Relaxed structures: P63/mmc Mg(0001) on I4/mmm WSi2(001)

12 cells of Mg(0001) on 10 of WSi2(001), with [11-20] along [100]; the film is strained by +2.0% and −1.9% in the plane and +0.1% along its normal. The learned potential PET-MAD placed the film on the substrate, for up to three pairs of terminations. DFT then relaxed up to 6 Å on each side of the interface, with the rest of the substrate held and the rest of the film rigid, and the same atoms of each slab alone.

The interface (Mg60Si60W30), relaxed in r2SCAN+rVV10:
150
Lattice="6.4072 0 0 0 16.018 0 0 0 35.84" pbc="T T F"
Si 1.607 1.6 6.515
Si 4.811 1.6 6.515
Si 1.607 4.804 6.515
Si 4.811 4.804 6.515
Si 1.607 8.007 6.515
Si 4.811 8.007 6.515
Si 1.607 11.211 6.515
Si 4.811 11.211 6.515
Si 1.607 14.414 6.515
Si 4.811 14.414 6.515
W 0.003 -0.001 7.792
W 3.206 -0.001 7.792
W 0.003 3.203 7.792
W 3.206 3.203 7.792
W 0.003 6.407 7.792
W 3.206 6.407 7.792
W 0.003 9.61 7.792
W 3.206 9.61 7.792
W 0.003 12.814 7.792
W 3.206 12.814 7.792
Si 1.605 1.6 9.043
Si 4.809 1.6 9.043
Si 1.605 4.804 9.043
Si 4.809 4.804 9.043
Si 1.605 8.007 9.043
Si 4.809 8.007 9.043
Si 1.605 11.211 9.043
Si 4.809 11.211 9.043
Si 1.605 14.415 9.043
Si 4.809 14.415 9.043
Si 0.001 -0.001 10.348
Si 3.205 -0.001 10.348
Si 0.001 3.203 10.348
Si 3.205 3.203 10.348
Si 0.001 6.406 10.348
Si 3.205 6.406 10.348
Si 0.001 9.61 10.348
Si 3.205 9.61 10.348
Si 0.001 12.813 10.348
Si 3.205 12.813 10.348
W 1.602 1.602 11.638
W 4.805 1.602 11.638
W 1.602 4.805 11.638
W 4.805 4.805 11.638
W 1.602 8.009 11.638
W 4.805 8.009 11.638
W 1.602 11.213 11.638
W 4.805 11.213 11.638
W 1.602 14.416 11.638
W 4.805 14.416 11.638
Si 0 6.407 12.935
Si 3.204 6.407 12.935
Si 0 3.202 12.952
Si 3.204 3.202 12.952
Si 0 9.617 12.958
Si 3.204 9.617 12.958
Si 0 12.815 12.97
Si 3.204 12.815 12.97
Si 0 16.015 12.957
Si 3.204 16.015 12.957
Si 1.601 4.798 14.24
Si 4.805 4.798 14.24
Si 1.601 8.011 14.245
Si 4.805 8.011 14.245
Si 1.601 1.615 14.252
Si 4.805 1.615 14.252
Si 1.601 11.208 14.277
Si 4.805 11.208 14.277
Si 1.601 14.419 14.286
Si 4.805 14.419 14.286
W 3.203 0.02 15.529
W 6.407 0.02 15.529
W 3.203 3.224 15.512
W 6.406 3.224 15.512
W 3.203 6.402 15.491
W 6.406 6.402 15.491
W 3.203 9.587 15.521
W 6.407 9.587 15.521
W 3.203 12.813 15.556
W 6.406 12.813 15.556
Si 1.601 1.611 16.794
Si 4.805 1.611 16.794
Si 1.601 4.912 16.82
Si 4.805 4.912 16.82
Si 1.601 7.865 16.828
Si 4.804 7.865 16.827
Si 1.601 11.192 16.83
Si 4.805 11.192 16.83
Si 1.602 14.484 16.901
Si 4.805 14.484 16.901
Mg 0 0.591 18.69
Mg 3.203 0.59 18.69
Mg 0 6.313 18.652
Mg 3.203 6.313 18.652
Mg 1.602 3.371 18.945
Mg 4.806 3.371 18.945
Mg 0 11.79 18.911
Mg 3.203 11.791 18.91
Mg 1.602 9.215 19.044
Mg 4.805 9.215 19.044
Mg 1.602 14.236 19.496
Mg 4.806 14.236 19.496
Mg 1.602 1.602 21.527
Mg 4.806 1.602 21.527
Mg 1.602 6.97 21.493
Mg 4.806 6.97 21.493
Mg 0.001 4.305 21.557
Mg 3.204 4.305 21.557
Mg 0 9.637 21.649
Mg 3.204 9.637 21.649
Mg 1.602 12.268 21.686
Mg 4.806 12.268 21.686
Mg 0 15.022 21.825
Mg 3.204 15.022 21.825
Mg 0.001 0.805 24.251
Mg 3.204 0.805 24.251
Mg 1.602 3.474 24.251
Mg 4.806 3.474 24.251
Mg 0.001 6.144 24.251
Mg 3.204 6.144 24.251
Mg 1.602 8.814 24.251
Mg 4.806 8.814 24.251
Mg 0.001 11.483 24.251
Mg 3.204 11.483 24.251
Mg 1.602 14.153 24.251
Mg 4.806 14.153 24.251
Mg 1.604 1.64 26.846
Mg 4.807 1.64 26.846
Mg 0.002 4.31 26.846
Mg 3.205 4.31 26.846
Mg 1.604 6.979 26.846
Mg 4.807 6.979 26.846
Mg 0.002 9.649 26.846
Mg 3.205 9.649 26.846
Mg 1.604 12.319 26.846
Mg 4.807 12.319 26.846
Mg 0.002 14.988 26.846
Mg 3.205 14.988 26.846
Mg 0.001 0.806 29.462
Mg 3.204 0.806 29.462
Mg 1.602 3.476 29.462
Mg 4.806 3.476 29.462
Mg 0.001 6.146 29.462
Mg 3.204 6.146 29.462
Mg 1.602 8.816 29.462
Mg 4.806 8.816 29.462
Mg 0.001 11.485 29.462
Mg 3.204 11.485 29.462
Mg 1.602 14.155 29.462
Mg 4.806 14.155 29.462

The strained slab of P63/mmc Mg(0001) alone (Mg60), relaxed in r2SCAN+rVV10:
60
Lattice="6.4072 0 0 0 16.018 0 0 0 24" pbc="T T F"
Mg 3.203 0.832 6.792
Mg 6.406 0.83 6.793
Mg 1.599 3.499 6.794
Mg 4.804 3.503 6.795
Mg 0.001 6.171 6.798
Mg 3.205 6.167 6.797
Mg 1.603 8.838 6.792
Mg 4.807 8.838 6.793
Mg 0.001 11.509 6.793
Mg 3.204 11.509 6.793
Mg 1.602 14.179 6.798
Mg 4.805 14.18 6.795
Mg 1.604 1.651 9.407
Mg 4.808 1.652 9.407
Mg 0.003 4.322 9.408
Mg 3.206 4.32 9.407
Mg 1.606 6.99 9.41
Mg 4.808 6.992 9.409
Mg 0.003 9.66 9.408
Mg 3.207 9.66 9.407
Mg 1.605 12.331 9.409
Mg 4.807 12.329 9.406
Mg 0.002 14.999 9.409
Mg 3.206 15.001 9.409
Mg 0.001 0.828 11.997
Mg 3.204 0.828 11.997
Mg 1.602 3.497 11.997
Mg 4.806 3.497 11.997
Mg 0.001 6.167 11.997
Mg 3.204 6.167 11.997
Mg 1.602 8.837 11.997
Mg 4.806 8.837 11.997
Mg 0.001 11.506 11.997
Mg 3.204 11.506 11.997
Mg 1.602 14.176 11.997
Mg 4.806 14.176 11.997
Mg 1.604 1.663 14.593
Mg 4.807 1.663 14.593
Mg 0.002 4.332 14.593
Mg 3.205 4.332 14.593
Mg 1.604 7.002 14.593
Mg 4.807 7.002 14.593
Mg 0.002 9.672 14.593
Mg 3.205 9.672 14.593
Mg 1.604 12.341 14.593
Mg 4.807 12.341 14.593
Mg 0.002 15.011 14.593
Mg 3.205 15.011 14.593
Mg 0.001 0.829 17.208
Mg 3.204 0.829 17.208
Mg 1.602 3.499 17.208
Mg 4.806 3.499 17.208
Mg 0.001 6.169 17.208
Mg 3.204 6.169 17.208
Mg 1.602 8.838 17.208
Mg 4.806 8.838 17.208
Mg 0.001 11.508 17.208
Mg 3.204 11.508 17.208
Mg 1.602 14.178 17.208
Mg 4.806 14.178 17.208
